Relaxed point defects in RbTmW2O8 (C2/c)

Each is one defect in a periodic cell, named by the atoms that it adds and removes. Nearby atoms may have rearranged, and its site needn't be the most stable one. Unless it was free, the lattice is the bulk crystal's, which may come from another functional.

One interstitial Rb atom (O64Rb9Tm8W16, charge +1), loosely relaxed in r2SCAN:
97
Lattice="-10.6431 0 0.0013 -0.8771 0 -11.4165 4.883 -10.3351 -5.7089" pbc="T T T"
O -0.99 -9.391 -16.017
Tm -2.692 -7.982 -15.683
O -4.305 -9.504 -15.46
O -0.03 -6.757 -14.853
O 3.659 -9.692 -14.845
O -3.353 -6.282 -14.359
O 1.065 -9.204 -14.105
O -6.006 -5.815 -13.87
O -2.314 -8.872 -13.585
Rb -5.531 -8.352 -13.314
O 2.039 -5.978 -13.077
W 2.38 -10.332 -13.032
W -2.657 -4.957 -12.954
Tm 0.434 -7.509 -12.776
Rb 0.433 -3.114 -12.833
W -7.102 -5.095 -12.654
O -1.367 -6.14 -12.446
O 2.55 -8.678 -12.196
O -2.247 -3.436 -12.099
O -3.926 -5.367 -11.767
O -0.612 -9.21 -11.649
O -5.905 -3.9 -11.505
Rb -3.613 -7.74 -11.368
O -1.367 -1.119 -11.317
O -6.482 -6.263 -11.178
O -3.175 -10.106 -11.046
O -8.461 -4.377 -11.034
O -4.642 -1.548 -10.816
O 1.007 -6.797 -10.636
O -5.742 -9.356 -10.37
W -10.67 -0.061 -10.252
O -0.411 -4.397 -10.184
Tm 3.113 -7.97 -10.051
W -5.175 -4.997 -10.028
Rb -7.503 -1.975 -10.039
Tm -1.936 -2.784 -9.944
W -4.392 0.001 -9.938
W 1.17 -5.145 -9.795
O 1.501 -9.492 -9.749
Rb -1.553 -7.111 -9.571
O -3.707 -4.06 -9.608
O 0.129 -1.686 -9.374
O -4.827 -6.585 -9.211
O -1.099 -9.653 -8.957
O -6.31 -4.343 -8.814
O -3.042 -1.156 -8.806
O 2.487 -6.27 -8.723
O -3.751 -9.191 -8.465
O -8.945 -3.99 -8.306
O -5.684 -0.771 -8.292
O 3.565 -8.725 -7.974
O -0.116 -5.801 -7.99
O -1.466 -3.468 -7.749
O -8.282 -1.082 -7.499
O -2.792 -5.986 -7.378
W -2.466 -10.28 -7.323
W -7.595 -5.142 -7.173
Tm 0.595 -2.366 -7.176
W 3.784 -10.283 -7.085
Rb 0.734 -8.302 -7.126
Tm -4.411 -7.493 -7.136
Rb -4.483 -3.152 -7.073
W -6.825 -0.127 -7.077
W -1.312 -5.095 -6.873
O -0.924 -0.75 -6.936
O -6.112 -6.08 -6.799
O -2.309 -8.658 -6.465
O -7.35 -3.594 -6.293
O -3.516 -0.759 -6.08
O -5.444 -9.174 -6.018
O 1.918 -5.899 -5.994
O 0.024 -4.032 -5.802
O -6.084 -1.236 -5.605
O 2.499 -9.584 -5.415
O -0.785 -6.308 -5.393
O -2.674 -4.428 -5.296
O -9.728 -1.717 -5.02
O -3.918 -6.82 -4.935
O -5.277 -4.354 -4.54
W -4.883 -0.042 -4.462
Rb -6.963 -7.181 -4.282
W 0.631 -5.196 -4.323
Rb -1.773 -2.033 -4.285
Tm -6.833 -2.839 -4.231
W -9.329 -0.202 -4.155
W -3.757 -5.188 -4.087
O -8.53 -4.28 -3.917
O -4.73 -1.664 -3.597
O -0.497 -4.424 -3.137
O -7.917 -1.217 -3.053
O -3.191 -3.927 -2.646
O 0.031 -0.723 -2.561
O -6.376 -3.472 -2.101
O -2.581 -0.867 -1.782
Tm -4.278 -2.3 -1.469
O -5.829 -0.779 -1.162
O -8.434 -0.716 -0.413

One interstitial Rb atom (O64Rb9Tm8W16, charge +2, atomic moments summing to 0.9 μB), loosely relaxed in r2SCAN:
97
Lattice="-10.6431 0 0.0013 -0.8771 0 -11.4165 4.883 -10.3351 -5.7089" pbc="T T T"
O -0.977 -9.384 -16.023
Tm -2.692 -7.985 -15.697
O -4.305 -9.508 -15.459
O 3.662 -9.703 -14.845
O -0.035 -6.744 -14.841
O -3.36 -6.288 -14.36
O 1.07 -9.203 -14.113
O -6.007 -5.819 -13.872
O -2.306 -8.855 -13.602
Rb -5.527 -8.36 -13.294
O 2.042 -5.982 -13.081
W -2.634 -4.959 -13.006
Tm 0.45 -7.517 -12.777
Rb 0.426 -3.114 -12.811
W -7.101 -5.105 -12.654
O -1.368 -6.134 -12.452
O 2.544 -8.683 -12.191
O -2.319 -3.455 -12.081
O -3.947 -5.407 -11.795
O -0.616 -9.208 -11.654
O -5.855 -3.921 -11.516
Rb -3.588 -7.753 -11.402
O -1.358 -1.138 -11.33
O -6.488 -6.267 -11.173
O -3.15 -10.086 -11.019
O -8.443 -4.381 -11.031
O -4.641 -1.547 -10.823
O 1.008 -6.793 -10.635
O -5.736 -9.359 -10.367
W -10.666 -0.068 -10.252
O -0.405 -4.391 -10.191
Tm 3.095 -7.955 -10.05
W -5.173 -5.024 -10.013
Rb -7.495 -1.983 -10.044
Tm -1.941 -2.787 -9.932
W -4.383 0.001 -9.949
W 1.173 -5.139 -9.794
O 1.497 -9.488 -9.744
O -3.702 -4.089 -9.611
Rb -1.553 -7.099 -9.55
O 0.131 -1.691 -9.374
O -4.816 -6.615 -9.215
O -1.099 -9.65 -8.955
O -6.308 -4.36 -8.811
O -3.047 -1.157 -8.808
O 2.477 -6.271 -8.711
O -3.744 -9.188 -8.468
O -8.938 -3.984 -8.307
O -5.681 -0.771 -8.303
O 3.575 -8.737 -7.986
O -0.114 -5.778 -7.979
O -1.471 -3.456 -7.746
O -8.288 -1.051 -7.504
O -2.794 -5.975 -7.372
W -2.449 -10.278 -7.313
W -2.51 -0.001 -7.322
W -7.601 -5.141 -7.164
Tm 0.598 -2.361 -7.187
W 3.778 -10.282 -7.076
Rb 0.736 -8.286 -7.126
Tm -4.411 -7.488 -7.129
Rb -4.49 -3.153 -7.074
W -6.82 -0.109 -7.106
W -1.317 -5.08 -6.867
O -0.934 -0.755 -6.925
O -6.124 -6.087 -6.796
O -2.304 -8.652 -6.466
O -7.348 -3.591 -6.291
O -3.542 -0.755 -6.084
O -5.442 -9.185 -6.023
O 1.907 -5.884 -5.975
O 0.015 -4.007 -5.787
O -6.141 -1.216 -5.597
O 2.512 -9.592 -5.434
O -0.784 -6.294 -5.386
O -2.686 -4.428 -5.291
O -9.663 -1.696 -5.034
O -3.925 -6.824 -4.938
O -5.291 -4.36 -4.542
W -4.884 -0.029 -4.462
Rb -6.963 -7.19 -4.279
W 0.634 -5.195 -4.328
Rb -1.773 -2.034 -4.304
Tm -6.844 -2.846 -4.22
W -3.775 -5.194 -4.095
W -9.361 -0.202 -4.095
O -8.54 -4.269 -3.903
O -4.74 -1.663 -3.616
O -0.506 -4.418 -3.125
O -7.913 -1.21 -3.047
O -3.197 -3.935 -2.65
O 0.038 -0.731 -2.57
O -6.37 -3.473 -2.085
O -2.572 -0.873 -1.793
Tm -4.267 -2.301 -1.477
O -5.815 -0.775 -1.16
O -8.423 -0.714 -0.414

One interstitial Tm atom (O64Rb8Tm9W16, charge +3), loosely relaxed in r2SCAN:
97
Lattice="-10.6431 0 0.0013 -0.8771 0 -11.4165 4.883 -10.3351 -5.7089" pbc="T T T"
O 1.871 -9.637 -16.724
O -0.779 -9.536 -15.962
W -5.633 -10.088 -15.682
Tm -2.346 -7.961 -15.671
O -4.137 -9.234 -15.318
O -0.299 -6.857 -15.127
O -6.758 -9.42 -14.513
O -3.467 -6.332 -14.55
O 1.253 -9.175 -14.03
O -6.173 -5.898 -13.99
O -1.876 -8.661 -13.515
Rb 0.175 -3.326 -13.251
O 1.847 -6.09 -13.2
Tm 0.158 -7.539 -12.962
W -2.938 -5.174 -13.044
W 2.582 -10.317 -12.852
W -7.298 -5.191 -12.802
Rb -4.934 -8.297 -12.745
W -1.717 -10.292 -12.644
O -1.378 -5.953 -12.646
O -2.772 -3.527 -12.207
O 2.832 -8.746 -12.008
O -3.999 -5.919 -11.824
O -5.916 -4.039 -11.67
O -9.054 -0.844 -11.638
O -0.429 -9.187 -11.535
O -6.728 -6.31 -11.274
O -1.005 -1.244 -11.093
O -3.128 -9.606 -10.996
O -8.713 -4.478 -11.048
O 0.553 -6.81 -10.857
Tm -9.741 -2.62 -10.586
O -4.318 -1.665 -10.63
O -0.539 -4.153 -10.315
O -5.73 -9.583 -10.216
W -5.391 -5.22 -10.19
Tm 3.37 -8.051 -9.962
Rb -2.223 -7.221 -10.019
Tm -2.403 -2.85 -10.037
Rb -6.984 -1.902 -9.89
W 0.835 -5.423 -9.824
W -4.125 0.001 -9.805
O -3.869 -4.411 -9.726
O 1.626 -9.399 -9.616
O -5.252 -6.863 -9.344
O -6.468 -4.434 -8.991
O -10.122 -1.334 -9.021
O 2.258 -6.312 -8.872
O -0.984 -9.613 -8.822
O -2.815 -1.104 -8.708
O -9.116 -3.869 -8.546
O -3.662 -9.217 -8.277
O -0.389 -5.858 -8.328
O -5.477 -0.698 -8.106
O -1.837 -3.598 -7.98
O 3.864 -8.754 -7.786
O -2.995 -6.114 -7.516
W -7.765 -5.035 -7.378
O -8.103 -0.813 -7.384
Tm -4.699 -7.499 -7.206
Rb 0.849 -8.323 -7.093
W -1.574 -5.124 -7.079
Rb -4.608 -3.129 -7.129
Tm -9.719 -2.28 -7.001
O -6.302 -5.951 -6.931
O -0.805 -0.886 -6.757
O -7.61 -3.46 -6.484
O -2.034 -8.793 -6.306
O 1.747 -5.836 -6.257
O -0.161 -4.013 -6.031
O -3.422 -0.732 -5.979
O -5.276 -9.206 -5.85
O -0.896 -6.333 -5.661
O -2.814 -4.488 -5.462
O -6.096 -1.132 -5.43
O -4.27 -6.743 -5.12
O -9.2 -1.695 -4.892
W 0.422 -5.223 -4.575
O -5.416 -4.233 -4.628
Rb -7.108 -7.101 -4.367
Tm -7.091 -2.812 -4.294
Rb -1.651 -2.044 -4.265
W -4.732 -0.005 -4.312
W -3.957 -5.2 -4.249
O -8.69 -4.396 -4.13
W -9.065 -0.033 -4.077
O -4.47 -1.58 -3.468
O -0.687 -4.49 -3.392
O -7.751 -1.147 -2.956
O -3.355 -4.056 -2.739
O 0.225 -0.799 -2.418
O -6.709 -3.59 -2.181
O -2.35 -0.886 -1.647
W -7.102 -0.004 -1.487
Tm -3.975 -2.387 -1.419
W -0.848 -0.032 -1.234
O -5.618 -0.906 -1.081

One interstitial Tm atom (O64Rb8Tm9W16, charge +2, atomic moments summing to 1 μB), loosely relaxed in r2SCAN:
97
Lattice="-10.6431 0 0.0013 -0.8771 0 -11.4165 4.883 -10.3351 -5.7089" pbc="T T T"
O 1.864 -9.621 -16.727
O -0.782 -9.537 -15.959
W -5.626 -10.111 -15.692
Tm -2.35 -7.958 -15.67
W 0.761 -10.333 -15.517
O -4.13 -9.251 -15.325
O -0.302 -6.869 -15.119
O -6.749 -9.437 -14.52
O -3.473 -6.339 -14.534
O 1.256 -9.174 -14.028
O -6.183 -5.85 -13.952
O -1.881 -8.664 -13.515
O 1.845 -6.098 -13.231
Tm 0.168 -7.536 -12.951
W -2.927 -5.172 -13.043
W 2.593 -10.32 -12.855
Rb -4.947 -8.274 -12.757
W -7.35 -5.151 -12.765
W -1.722 -10.294 -12.645
O -1.375 -5.962 -12.634
O -2.771 -3.52 -12.213
O 2.85 -8.75 -12.014
O -3.99 -5.913 -11.82
O -5.896 -4.018 -11.66
O -9.06 -0.847 -11.648
O -0.431 -9.191 -11.537
O -6.717 -6.298 -11.269
O -8.677 -4.45 -11.135
O -1.016 -1.224 -11.106
O -3.131 -9.599 -11.007
O 0.641 -6.844 -10.874
Tm -9.719 -2.667 -10.603
O -4.313 -1.658 -10.633
O -0.564 -4.115 -10.36
O -5.732 -9.558 -10.217
W -5.384 -5.211 -10.188
Tm 3.354 -8.016 -9.958
Rb -2.206 -7.209 -10.022
Tm -2.374 -2.864 -10.022
Rb -6.984 -1.909 -9.89
W 0.808 -5.442 -9.825
O -3.854 -4.406 -9.72
O 1.629 -9.401 -9.619
O -5.242 -6.858 -9.341
O -6.444 -4.429 -8.978
O -10.12 -1.352 -9.036
O -0.982 -9.618 -8.828
O 2.298 -6.336 -8.809
O -2.813 -1.099 -8.712
O -9.117 -3.897 -8.579
O -3.66 -9.215 -8.283
O -0.418 -5.85 -8.322
O -5.476 -0.7 -8.105
O -1.832 -3.552 -7.932
O 3.865 -8.745 -7.785
O -3.006 -6.127 -7.507
W -7.774 -5.089 -7.381
O -8.105 -0.819 -7.387
Tm -4.694 -7.496 -7.203
Rb 0.838 -8.309 -7.103
W -1.582 -5.122 -7.082
Rb -4.616 -3.136 -7.124
Tm -9.714 -2.315 -7.024
O -6.289 -5.956 -6.909
O -0.797 -0.891 -6.762
O -7.652 -3.473 -6.506
O -2.032 -8.802 -6.31
O 1.755 -5.858 -6.203
O -0.148 -4.02 -6.017
O -3.416 -0.732 -5.981
O -5.271 -9.204 -5.853
O -0.91 -6.33 -5.64
O -2.841 -4.5 -5.442
O -6.097 -1.136 -5.431
O -4.281 -6.752 -5.094
O -9.219 -1.681 -4.907
W 0.423 -5.234 -4.573
O -5.439 -4.232 -4.627
Rb -7.092 -7.102 -4.341
Tm -7.115 -2.822 -4.315
Rb -1.65 -2.06 -4.276
W -4.726 -0.008 -4.316
W -3.984 -5.203 -4.225
O 1.941 -4.383 -4.114
W -9.074 -0.024 -4.088
O -4.453 -1.578 -3.47
O -0.692 -4.505 -3.38
O -7.759 -1.144 -2.971
O -3.347 -4.05 -2.738
O 0.219 -0.787 -2.432
O -6.72 -3.567 -2.191
Rb 1.028 -3.306 -1.842
O -2.354 -0.876 -1.649
W -7.107 -0.011 -1.495
Tm -3.966 -2.391 -1.415
W -0.85 -0.026 -1.238
O -5.624 -0.915 -1.089

One interstitial W atom (O64Rb8Tm8W17, charge +6), loosely relaxed in r2SCAN:
97
Lattice="-10.6431 0 0.0013 -0.8771 0 -11.4165 4.883 -10.3351 -5.7089" pbc="T T T"
O 1.948 -9.698 -16.693
O -0.747 -9.494 -15.987
W -5.623 -10.164 -15.705
Tm -2.377 -7.98 -15.696
W 0.749 -10.321 -15.497
O -4.099 -9.41 -15.311
O -0.291 -6.879 -15.142
O -3.466 -6.335 -14.556
O -6.725 -9.495 -14.516
O 1.283 -9.149 -14.031
O -6.143 -5.944 -14.041
O -1.909 -8.632 -13.524
O 1.862 -5.99 -13.179
Tm 0.159 -7.485 -12.994
W -2.948 -5.167 -13.049
W 2.616 -10.3 -12.882
W -7.234 -5.165 -12.86
Rb -4.905 -8.306 -12.775
W -1.748 -10.248 -12.65
O -1.393 -5.931 -12.633
O -2.831 -3.516 -12.217
O 2.858 -8.741 -12.031
O -4.035 -5.908 -11.841
O -5.922 -4.046 -11.67
O -0.445 -9.124 -11.525
O -9.148 -1.394 -11.367
O -6.8 -6.265 -11.275
O -3.151 -9.629 -10.988
O -8.856 -4.134 -10.989
O -0.953 -1.407 -10.979
O 0.543 -6.661 -10.893
O -4.342 -1.641 -10.628
O -0.604 -3.999 -10.402
W -9.904 -2.672 -10.354
O -5.771 -9.626 -10.239
W -5.401 -5.244 -10.204
Rb -2.244 -7.202 -10.077
Tm -7.228 -8.036 -10.003
Tm -2.52 -2.838 -10.036
Rb -6.938 -1.925 -9.848
O 1.63 -9.315 -9.656
W 0.805 -5.426 -9.698
O -3.891 -4.455 -9.7
O -5.273 -6.886 -9.356
O -6.487 -4.467 -8.979
O 2.278 -6.229 -8.885
O -10.184 -1.463 -8.935
O -0.922 -9.517 -8.834
O -9.249 -3.677 -8.671
O -2.846 -1.114 -8.666
O -0.394 -5.787 -8.389
O -3.67 -9.199 -8.337
O -5.464 -0.624 -8.086
O -1.874 -3.612 -7.993
O 3.832 -8.752 -7.786
W -1.981 -10.204 -7.516
O -2.952 -6.163 -7.528
W -7.621 -5.071 -7.356
O -8.113 -0.8 -7.386
Tm -4.611 -7.551 -7.202
Rb 0.926 -8.304 -7.071
Rb -4.63 -3.075 -7.131
W -1.679 -5.053 -6.958
Tm -9.696 -2.282 -6.898
O -6.207 -5.972 -6.843
O -0.808 -0.888 -6.742
O -7.587 -3.462 -6.539
O -2.151 -8.899 -6.289
O 1.803 -5.833 -6.309
O -0.142 -4.032 -6.052
O -5.209 -9.305 -5.862
O -3.417 -0.698 -5.947
O -0.862 -6.365 -5.718
O -2.816 -4.486 -5.482
O -6.091 -1.096 -5.418
O -4.197 -6.786 -5.118
O -9.175 -1.728 -4.833
O -5.413 -4.268 -4.66
W 0.442 -5.248 -4.583
W -4.593 -0.029 -4.478
Rb -7.109 -7.14 -4.352
Tm -7.089 -2.815 -4.304
W -3.983 -5.237 -4.223
O -8.662 -4.426 -4.168
Rb -1.622 -2.071 -4.236
W -9.102 -0.033 -4.071
O -4.452 -1.495 -3.456
O -0.68 -4.522 -3.42
O -7.768 -1.152 -2.892
O -3.369 -4.052 -2.776
O -10.423 -0.777 -2.384
O -6.594 -3.573 -2.249
Rb 1.085 -3.305 -1.874
O -2.375 -0.876 -1.655
Tm -3.994 -2.402 -1.415
W -0.892 -0.007 -1.245
O -5.681 -0.952 -1.07

One interstitial W atom (O64Rb8Tm8W17, charge +5, atomic moments summing to 0.9 μB), loosely relaxed in r2SCAN:
97
Lattice="-10.6431 0 0.0013 -0.8771 0 -11.4165 4.883 -10.3351 -5.7089" pbc="T T T"
O 1.922 -9.684 -16.7
O -0.76 -9.49 -15.991
W -5.535 -10.228 -15.763
Tm -2.367 -7.965 -15.698
W 0.739 -10.316 -15.501
O -4.069 -9.395 -15.306
O -0.287 -6.863 -15.129
O -6.704 -9.617 -14.55
O -3.464 -6.328 -14.561
O 1.284 -9.142 -14.044
O -6.153 -5.927 -14.023
O -1.906 -8.624 -13.524
O 1.854 -5.961 -13.206
Tm 0.169 -7.476 -12.993
W -2.959 -5.172 -13.046
W 2.666 -10.296 -12.926
W -7.24 -5.143 -12.856
Rb -4.926 -8.307 -12.81
W -1.756 -10.242 -12.657
O -1.403 -5.937 -12.628
O -2.866 -3.524 -12.213
O 2.883 -8.745 -12.053
O -4.04 -5.928 -11.841
O -5.907 -4.043 -11.663
O -0.443 -9.121 -11.535
O -6.811 -6.255 -11.274
O -9.241 -1.332 -11.205
O -3.156 -9.608 -10.992
O -8.804 -4.131 -11.002
O -1.042 -1.421 -10.995
O 0.648 -6.681 -10.933
O -4.357 -1.635 -10.639
O -0.696 -4.109 -10.403
O -5.772 -9.605 -10.232
W -5.416 -5.241 -10.192
W -10.008 -2.755 -10.242
Rb -2.21 -7.178 -10.078
Tm -7.248 -8.015 -9.995
Tm -2.548 -2.843 -10.042
Rb -6.971 -1.932 -9.881
W 0.816 -5.377 -9.777
O 1.65 -9.327 -9.665
O -3.894 -4.478 -9.69
O -5.294 -6.888 -9.345
O -6.493 -4.457 -8.972
O -0.894 -9.491 -8.866
O 2.269 -6.233 -8.857
O -10.254 -1.485 -8.872
O -2.881 -1.125 -8.659
O -9.261 -3.695 -8.62
O -0.358 -5.806 -8.361
O -3.66 -9.178 -8.341
O -5.486 -0.628 -8.099
O -1.87 -3.606 -7.988
O 3.834 -8.77 -7.762
W -1.944 -10.163 -7.553
O -2.946 -6.164 -7.53
O -8.128 -0.785 -7.388
W -7.648 -5.099 -7.347
Tm -4.62 -7.543 -7.192
Rb 0.935 -8.294 -7.088
Rb -4.621 -3.084 -7.136
W -1.597 -5.1 -7.049
Tm -9.685 -2.286 -6.871
O -6.221 -5.984 -6.842
O -0.798 -0.898 -6.702
O -7.604 -3.471 -6.542
O -2.126 -8.877 -6.305
O 1.801 -5.843 -6.262
O -0.147 -4.026 -6.036
O -3.411 -0.681 -5.979
O -5.187 -9.322 -5.87
O -0.868 -6.349 -5.684
O -2.806 -4.499 -5.498
O -6.099 -1.091 -5.43
O -4.213 -6.791 -5.114
O -9.161 -1.712 -4.819
O -5.408 -4.259 -4.671
W 0.437 -5.229 -4.563
W -4.56 -0.037 -4.522
Rb -7.077 -7.161 -4.334
W -3.952 -5.216 -4.267
Tm -7.077 -2.812 -4.306
O -8.669 -4.396 -4.153
Rb -1.632 -2.073 -4.246
W -9.104 -0.012 -4.07
O -4.455 -1.495 -3.479
O -0.669 -4.498 -3.388
O -7.757 -1.126 -2.887
O -3.374 -4.055 -2.781
O -10.417 -0.772 -2.391
O -6.568 -3.543 -2.25
Rb 1.117 -3.27 -1.826
O -2.369 -0.899 -1.66
Tm -4.008 -2.408 -1.432
W -0.888 -0.037 -1.227
O -5.681 -0.936 -1.082

O in place of one Rb atom (O65Rb7Tm8W16, charge +1), loosely relaxed in r2SCAN:
96
Lattice="-10.6431 0 0.0013 -0.8771 0 -11.4165 4.883 -10.3351 -5.7089" pbc="T T T"
O -0.902 -9.482 -16.024
Tm -2.59 -8.052 -15.704
O -4.147 -9.543 -15.392
O -0.123 -6.743 -14.958
O -6.766 -9.608 -14.585
O -3.281 -6.255 -14.569
O 1.182 -9.193 -14.099
O -1.954 -8.675 -13.596
O -5.881 -6.005 -13.607
O 1.993 -6.038 -13.155
W -2.597 -5.037 -13.232
W 2.549 -10.289 -12.951
W -1.858 -10.29 -12.75
Tm 0.343 -7.587 -12.848
O -4.967 -6.843 -12.828
Rb 0.352 -3.083 -12.85
O -1.319 -6.053 -12.535
W -7.335 -5.053 -12.481
O 2.648 -8.676 -12.103
O -4.084 -5.984 -12.061
O -2.659 -3.603 -12.126
O -9.207 -0.77 -11.781
O -0.494 -9.194 -11.598
O -5.816 -4.006 -11.539
O -1.273 -1.166 -11.217
O -3.186 -9.609 -11.113
O -6.678 -6.255 -11.116
O -8.531 -4.404 -11.068
O 0.812 -6.747 -10.738
O -4.417 -1.663 -10.698
O -5.805 -9.544 -10.307
O -0.475 -4.277 -10.283
Rb -2.182 -7.224 -10.061
W -5.258 -5.216 -10.069
W -10.564 -0.034 -10.061
Tm 3.276 -8.057 -9.993
Tm -2.154 -2.794 -9.988
Rb -7.413 -2.015 -9.971
W -4.276 -0.025 -9.877
W 0.965 -5.211 -9.801
O -3.674 -4.447 -9.777
O 1.593 -9.491 -9.675
O -5.069 -6.841 -9.274
O -10.397 -1.663 -9.251
O -1.014 -9.604 -8.925
O 2.393 -6.317 -8.758
O -6.302 -4.437 -8.843
O -2.929 -1.128 -8.74
O -3.714 -9.24 -8.399
O -0.289 -5.909 -8.251
O -9.014 -4.04 -8.349
O -5.62 -0.717 -8.217
O 3.769 -8.728 -7.856
O -1.646 -3.588 -7.891
O -2.902 -6.085 -7.455
O -8.206 -0.887 -7.472
W -7.643 -5.174 -7.25
Rb 0.785 -8.326 -7.142
Tm -4.53 -7.599 -7.139
Rb -4.536 -3.078 -7.144
Tm -9.859 -2.305 -7.141
W -1.425 -5.172 -7.038
O -6.177 -6.099 -6.826
O -0.87 -0.888 -6.809
O -2.208 -8.723 -6.431
O -7.423 -3.595 -6.388
O -3.456 -0.716 -6.067
O 1.855 -5.905 -6.025
O -5.36 -9.238 -5.885
O -0.064 -4.036 -5.924
O -0.83 -6.312 -5.52
O -6.146 -1.131 -5.545
O 2.583 -9.604 -5.358
O -2.775 -4.424 -5.432
O -3.991 -6.841 -5.006
O -9.318 -1.664 -5.03
W 0.62 -5.218 -4.498
O -5.404 -4.46 -4.505
W -4.801 -0.027 -4.405
Tm -6.915 -2.794 -4.293
Rb -1.662 -2.012 -4.31
Rb -6.889 -7.225 -4.216
W -3.812 -5.211 -4.214
W -9.154 -0.035 -4.22
O -8.6 -4.271 -3.997
O -4.664 -1.667 -3.584
O -0.542 -4.402 -3.209
O -7.799 -1.166 -3.063
O -3.275 -4.013 -2.733
O 0.133 -0.772 -2.5
O -6.405 -3.61 -2.159
O -2.468 -0.892 -1.732
W -7.243 -0.01 -1.554
Tm -4.101 -2.362 -1.431
W -0.955 -0.011 -1.311
O -5.728 -0.888 -1.13

O in place of one Rb atom (O65Rb7Tm8W16, charge +3), loosely relaxed in r2SCAN:
96
Lattice="-10.6431 0 0.0013 -0.8771 0 -11.4165 4.883 -10.3351 -5.7089" pbc="T T T"
O -0.901 -9.492 -16.024
Tm -2.579 -8.053 -15.72
O -4.15 -9.538 -15.395
O -0.123 -6.722 -14.959
O -6.757 -9.609 -14.57
O -3.278 -6.258 -14.59
O 1.183 -9.186 -14.102
O -1.968 -8.667 -13.601
O -5.836 -6.114 -13.59
W -2.519 -4.987 -13.331
O 2.057 -6.073 -13.158
W 2.554 -10.272 -12.949
W -1.869 -10.274 -12.751
Tm 0.348 -7.583 -12.849
O -4.966 -6.87 -12.85
Rb 0.347 -3.045 -12.849
O -1.363 -6.077 -12.537
W -7.419 -4.99 -12.367
O -2.66 -3.603 -12.174
O 2.648 -8.665 -12.098
O -4.127 -6.11 -12.09
O -9.206 -0.752 -11.776
O -0.498 -9.186 -11.596
O -5.76 -4.06 -11.553
O -1.28 -1.163 -11.219
O -3.195 -9.609 -11.129
O -6.669 -6.26 -11.102
O -8.549 -4.37 -11.05
O 0.822 -6.728 -10.734
O -4.414 -1.678 -10.687
O -5.802 -9.524 -10.306
O -0.482 -4.274 -10.295
Rb -2.185 -7.23 -10.06
W -10.568 -0.038 -10.063
Tm 3.258 -8.053 -9.98
W -5.28 -5.219 -10.025
Tm -2.179 -2.795 -10.007
Rb -7.406 -1.993 -9.965
W -4.275 -0.033 -9.875
O -3.681 -4.475 -9.78
O 1.588 -9.497 -9.675
W 0.885 -5.245 -9.718
O -5.081 -6.847 -9.254
O -10.4 -1.662 -9.258
O -1.017 -9.618 -8.922
O -6.316 -4.408 -8.821
O 2.386 -6.311 -8.74
O -2.918 -1.123 -8.743
O -3.707 -9.24 -8.402
O -9.009 -4.029 -8.357
O -0.294 -5.908 -8.253
O -5.618 -0.696 -8.213
O -1.639 -3.586 -7.897
O 3.76 -8.717 -7.845
O -2.902 -6.077 -7.458
O -8.211 -0.879 -7.479
W -7.617 -5.156 -7.262
Rb 0.782 -8.337 -7.141
Tm -4.531 -7.613 -7.14
Rb -4.535 -3.054 -7.14
Tm -9.865 -2.291 -7.141
W -1.447 -5.157 -7.021
O -6.17 -6.085 -6.82
O -0.868 -0.875 -6.802
O -2.197 -8.716 -6.443
O -7.423 -3.593 -6.377
O -3.461 -0.698 -6.069
O 1.867 -5.908 -6.027
O -5.369 -9.24 -5.881
O -0.064 -4.028 -5.917
O -0.817 -6.311 -5.54
O -2.76 -4.405 -5.452
O -6.16 -1.126 -5.54
O 2.582 -9.615 -5.361
O -3.981 -6.854 -5.021
O -9.33 -1.656 -5.027
W 0.697 -5.249 -4.572
O -5.394 -4.482 -4.495
W -4.804 -0.034 -4.41
W -3.791 -5.221 -4.254
Tm -6.886 -2.797 -4.27
Rb -1.67 -1.992 -4.317
Rb -6.886 -7.232 -4.219
W -9.155 -0.034 -4.221
O -8.589 -4.269 -3.984
O -4.667 -1.681 -3.593
O -0.52 -4.365 -3.229
O -7.796 -1.162 -3.068
O -3.323 -4.071 -2.715
O 0.13 -0.749 -2.51
O -6.404 -3.604 -2.106
O -2.473 -0.895 -1.733
W -7.236 -0.006 -1.555
Tm -4.099 -2.368 -1.428
W -0.964 -0.005 -1.312
O -5.726 -0.895 -1.133
